Relaxed structures from a DFT study of these cases:
- bis(ethylcyclopentadienyl)ruthenium adsorbed on a full inhibitor layer of acetic acid (bound by AcOH → C2H3O2* + ½ H2; 6.7 per nm²) on bare Cu(111)
- the reaction [C2H3O2]* + Ru(EtCp)2 → EtCp* + [C2H3O2]Ru(EtCp)* (Ru(EtCp)2 = bis(ethylcyclopentadienyl)ruthenium) at a full inhibitor layer of acetic acid (bound by AcOH → C2H3O2* + ½ H2; 6.7 per nm²) on bare Cu(111)
- bis(ethylcyclopentadienyl)ruthenium adsorbed on a full inhibitor layer of acetic acid (bound by AcOH → C2H3O2* + ½ H2; 6.7 per nm²), less one molecule per cell, on bare Cu(111)
- the reaction Ru(EtCp)2 → C14H17Ru* + H* (by C-H scission; Ru(EtCp)2 = bis(ethylcyclopentadienyl)ruthenium) at a full inhibitor layer of acetic acid (bound by AcOH → C2H3O2* + ½ H2; 6.7 per nm²), less one molecule per cell, on bare Cu(111)
- the reaction Ru(EtCp)2 → Ru(EtCp)* + EtCp* (Ru(EtCp)2 = bis(ethylcyclopentadienyl)ruthenium) at a full inhibitor layer of acetic acid (bound by AcOH → C2H3O2* + ½ H2; 6.7 per nm²), less one molecule per cell, on bare Cu(111)

They can include metastable forms and reference structures, such as a clean host or a free molecule. Learned potentials proposed many of the starting structures, and made any amorphous part.

A slab (C32Cu108H45O18Ru), relaxed in r2SCAN+rVV10 with the first 54 atoms held:
204
Lattice="13.0813 0 0 -6.5407 11.3288 0 0 0 30" pbc="T T F"
Cu 2.907 0 6
Cu 7.267 0 6
Cu 11.628 0 6
Cu 0.727 1.259 6
Cu 5.087 1.259 6
Cu 9.448 1.259 6
Cu -1.454 2.518 6
Cu 2.907 2.518 6
Cu 7.267 2.518 6
Cu 0.727 3.776 6
Cu 5.087 3.776 6
Cu 9.448 3.776 6
Cu -1.454 5.035 6
Cu 2.907 5.035 6
Cu 7.267 5.035 6
Cu -3.634 6.294 6
Cu 0.727 6.294 6
Cu 5.087 6.294 6
Cu -1.454 7.553 6
Cu 2.907 7.553 6
Cu 7.267 7.553 6
Cu -3.634 8.811 6
Cu 0.727 8.811 6
Cu 5.087 8.811 6
Cu -5.814 10.07 6
Cu -1.453 10.07 6
Cu 2.907 10.07 6
Cu 1.454 0 8.056
Cu 5.814 0 8.056
Cu 10.174 0 8.056
Cu -0.727 1.259 8.056
Cu 3.634 1.259 8.056
Cu 7.994 1.259 8.056
Cu 1.454 2.518 8.056
Cu 5.814 2.518 8.056
Cu 10.174 2.518 8.056
Cu -0.727 3.776 8.056
Cu 3.634 3.776 8.056
Cu 7.994 3.776 8.056
Cu -2.907 5.035 8.056
Cu 1.454 5.035 8.056
Cu 5.814 5.035 8.056
Cu -0.727 6.294 8.056
Cu 3.634 6.294 8.056
Cu 7.994 6.294 8.056
Cu -2.907 7.553 8.056
Cu 1.454 7.553 8.056
Cu 5.814 7.553 8.056
Cu -5.087 8.811 8.056
Cu -0.727 8.811 8.056
Cu 3.634 8.811 8.056
Cu -2.907 10.07 8.056
Cu 1.454 10.07 8.056
Cu 5.814 10.07 8.056
Cu 6.537 1.224 10.071
Cu 4.313 2.519 10.059
Cu 8.72 2.485 10.086
Cu 6.545 3.742 10.079
Cu -2.167 3.762 10.102
Cu -0.019 4.988 10.096
Cu 8.709 5.022 10.114
Cu 4.348 5.052 10.087
Cu -2.2 6.268 10.14
Cu 2.192 6.288 10.117
Cu 6.537 6.265 10.088
Cu -0.034 7.532 10.098
Cu 8.699 7.524 10.118
Cu 4.351 7.562 10.125
Cu -2.175 8.79 10.078
Cu 2.159 8.786 10.122
Cu 6.531 8.793 10.104
Cu -4.364 10.055 10.102
Cu 0.023 10.051 10.098
Cu 4.336 10.065 10.102
Cu -2.207 11.308 10.058
Cu 2.164 11.317 10.127
Cu 10.892 1.22 10.151
Cu 2.167 1.263 10.155
Cu 0.02 2.487 10.161
Cu 2.155 3.779 10.166
Cu 6.546 11.311 10.152
Cu 5.048 1.296 11.998
Cu 5.075 3.769 12.023
Cu 0.724 6.251 12.024
Cu -1.455 10.092 12.03
Cu 7.219 2.495 12.093
Cu 11.607 2.471 12.138
Cu 9.462 3.721 12.073
Cu 7.254 4.93 12.124
Cu 5.097 6.311 12.107
Cu 7.241 7.492 12.134
Cu -3.6 8.773 12.073
Cu 5.055 8.852 12.114
Cu -5.744 9.988 12.128
Cu 2.837 10.073 12.114
Cu -3.606 11.313 12.117
Cu 9.473 1.248 12.214
Cu 2.929 2.547 12.201
Cu 0.688 3.747 12.233
Cu -1.497 4.974 12.185
Cu 2.937 5.065 12.173
Cu 9.38 6.205 12.194
Cu -1.493 7.508 12.169
Cu 2.901 7.551 12.196
Cu 0.678 8.707 12.154
Cu 0.674 11.296 12.173
Cu 5.088 11.316 12.207
Cu 0.725 1.22 12.26
O 7.882 1.462 13.651
O -0.657 10.569 13.812
O 6.071 6.882 13.908
O -2.69 8.339 13.854
O 5.247 10.003 13.907
O 3.033 0.022 14.05
O -1.05 5.634 14.014
O 2.549 10.004 14.026
O 3.23 2.815 14.147
O 6.903 4.816 14.085
O 3.422 5.043 14.098
O 3.068 7.825 14.141
O 0.164 8.523 14.134
O 7.405 9.481 14.095
O 1.028 1.025 14.205
O 0.633 4.166 14.183
O 9.169 6.501 14.182
H 5.297 1.503 14.45
C -0.026 5.156 14.6
C 6.407 5.854 14.587
C -3.382 7.555 14.594
C -0.367 9.573 14.563
C 6.272 9.674 14.596
C 2.098 0.572 14.697
C 3.311 3.941 14.705
C 2.803 8.944 14.663
C 7.386 1.303 14.888
H 6.098 3.002 14.936
C 6.043 1.929 15.124
H 10.513 0.835 15.189
H 1.428 6.349 15.526
H 9.229 3.176 15.593
O 7.986 0.704 15.75
C 10.876 1.663 15.783
C 0.485 5.873 15.815
C 10.186 2.891 16.009
C -3.559 7.984 16.019
H -3.869 9.028 16.015
C -0.688 9.751 16.014
H 5.729 1.735 16.149
C 6.175 5.898 16.067
H -0.213 6.637 16.142
C 6.057 9.476 16.063
H -1.707 10.128 16.091
C 2.293 0.643 16.189
C 3.272 3.962 16.209
H 5.455 8.574 16.175
C 2.745 9.018 16.163
H 5.17 6.276 16.255
H 3.356 0.693 16.417
H -0.016 10.515 16.413
H -0.236 0.948 16.54
C -0.986 1.716 16.519
H 2.301 3.573 16.517
H 6.311 4.916 16.515
H -2.228 5.757 16.463
H 6.883 6.596 16.514
H 8.798 7.359 16.532
H -2.606 7.919 16.541
H 1.702 8.9 16.461
H 3.083 9.995 16.506
H 5.485 10.303 16.484
H 1.774 1.501 16.606
H 4.039 3.302 16.615
H 3.394 4.971 16.593
H 0.686 5.163 16.614
H 3.315 8.208 16.615
H -0.572 8.824 16.571
H 6.996 9.343 16.593
H -4.658 11.071 16.65
C -2.112 3.706 16.885
C -0.92 2.971 17.197
C -2.485 5.092 17.293
H 9.505 5.138 17.381
H 7.272 2.593 17.538
H -0.121 3.3 17.846
Ru 10.438 1.872 17.924
H 1.839 11.153 17.962
H -0.75 5.628 18.488
C 8.938 0.455 18.633
H 5.97 0.783 18.64
C 7.299 2.495 18.626
C -1.837 5.581 18.579
H 5.137 2.331 18.823
H -2.188 6.582 18.84
C 8.557 1.781 19.019
H 7.328 3.509 19.037
C 6.036 1.773 19.096
C 10.19 0.146 19.246
H 4.19 10.545 19.151
H -2.07 4.909 19.407
C 9.581 2.277 19.887
C 10.593 1.277 20.019
H 6.036 1.64 20.18
H 9.575 3.245 20.367
H 11.492 1.356 20.612
